Relaxed structures: I4/mmm SrGa4(112) on Fm-3m NbN(100)

1 cell of SrGa4(112) on 4 of NbN(100), with [1-10] along [011]; the film is strained by +1.0% and +0.0% in the plane and −0.2% along its normal. The learned potential PET-MAD placed the film on the substrate, for up to three pairs of terminations. DFT then relaxed up to 6 Å on each side of the interface, with the rest of the substrate held and the rest of the film rigid, and the same atoms of each slab alone.

The interface (20 Ga, 24 N, 24 Nb and 5 Sr atoms), relaxed in r2SCAN+rVV10:
73
Lattice="6.2286 0 0 0 6.2286 0 0 0 38.4" pbc="T T F"
N 0.008 0.002 6.691
N 3.122 0.002 6.691
N 0.008 3.116 6.691
N 3.122 3.116 6.691
Nb 1.563 1.558 6.966
Nb 4.677 1.558 6.966
Nb 1.563 4.672 6.966
Nb 4.677 4.672 6.966
Nb 0.001 0.001 8.888
Nb 3.115 0.001 8.888
Nb 0.001 3.116 8.888
Nb 3.115 3.116 8.888
N 1.558 1.559 9.076
N 4.673 1.559 9.076
N 1.558 4.673 9.076
N 4.673 4.673 9.076
N 0 0 11.242
N 3.114 0 11.242
Nb 1.557 1.557 11.242
Nb 4.671 1.557 11.242
N 0 3.114 11.242
N 3.114 3.114 11.242
Nb 1.557 4.671 11.242
Nb 4.671 4.671 11.242
Nb 0.011 0.155 13.415
N 4.513 1.544 13.37
N 1.73 1.568 13.363
Nb 0.004 2.963 13.422
Nb 3.119 3.299 13.37
Nb 3.12 6.035 13.363
N 1.426 4.672 13.513
N 4.817 4.667 13.502
Nb 1.534 1.417 15.524
Nb 4.699 1.7 15.536
N 3.223 0.02 15.581
N 0.131 3.135 15.629
N 2.999 3.098 15.604
N 6.108 6.215 15.608
Nb 4.669 4.574 15.779
Nb 1.56 4.77 15.81
N 1.572 1.589 17.622
N 4.665 1.54 17.667
Nb 6.157 3.115 17.742
Nb 3.193 3.152 17.733
Nb 0.097 6.211 17.744
Nb 3.036 6.181 17.738
N 1.546 4.58 18.113
N 4.696 4.734 18.056
Ga 4.669 5.604 20.117
Ga 0.135 1.377 20.39
Ga 2.967 1.368 20.387
Sr 1.554 4.482 20.711
Ga 4.661 3.248 21.062
Ga 1.561 0.933 22.632
Ga 3.136 2.922 23.264
Ga 6.208 2.919 23.255
Sr 4.671 6.033 23.308
Ga 1.55 4.955 23.907
Ga 4.686 2.476 25.337
Sr 1.558 1.393 25.972
Ga 3.129 4.497 25.964
Ga 6.217 4.51 25.982
Ga 4.654 0.302 26.608
Ga 1.57 4.152 28.068
Sr 4.674 2.995 28.578
Ga 6.155 6.118 28.739
Ga 3.191 6.125 28.753
Ga 1.551 1.876 29.181
Ga 4.689 5.615 31.02
Ga 0.221 1.304 31.411
Ga 2.923 1.309 31.389
Sr 1.569 4.409 31.417
Ga 4.688 3.097 31.803

The strained slab of I4/mmm SrGa4(112) alone (20 Ga and 5 Sr atoms), relaxed in r2SCAN+rVV10:
25
Lattice="6.2286 0 0 0 6.2286 0 0 0 25.6" pbc="T T F"
Ga 4.764 5.88 6.954
Ga 0.28 1.469 7.362
Ga 3.021 1.468 7.355
Sr 1.65 4.594 7.353
Ga 4.762 3.404 7.699
Ga 1.659 0.888 9.569
Ga 0.035 2.89 9.988
Ga 3.276 2.893 9.999
Sr 4.77 5.987 10.197
Ga 1.648 4.853 10.681
Ga 4.785 2.448 12.164
Sr 1.657 1.365 12.799
Ga 0.088 4.482 12.809
Ga 3.228 4.469 12.791
Ga 4.753 0.274 13.435
Ga 1.669 4.124 14.895
Sr 4.773 2.966 15.405
Ga 0.026 6.09 15.566
Ga 3.29 6.097 15.581
Ga 1.65 1.848 16.008
Ga 4.788 5.587 17.847
Ga 0.32 1.276 18.238
Ga 3.022 1.28 18.216
Sr 1.668 4.381 18.244
Ga 4.787 3.069 18.63
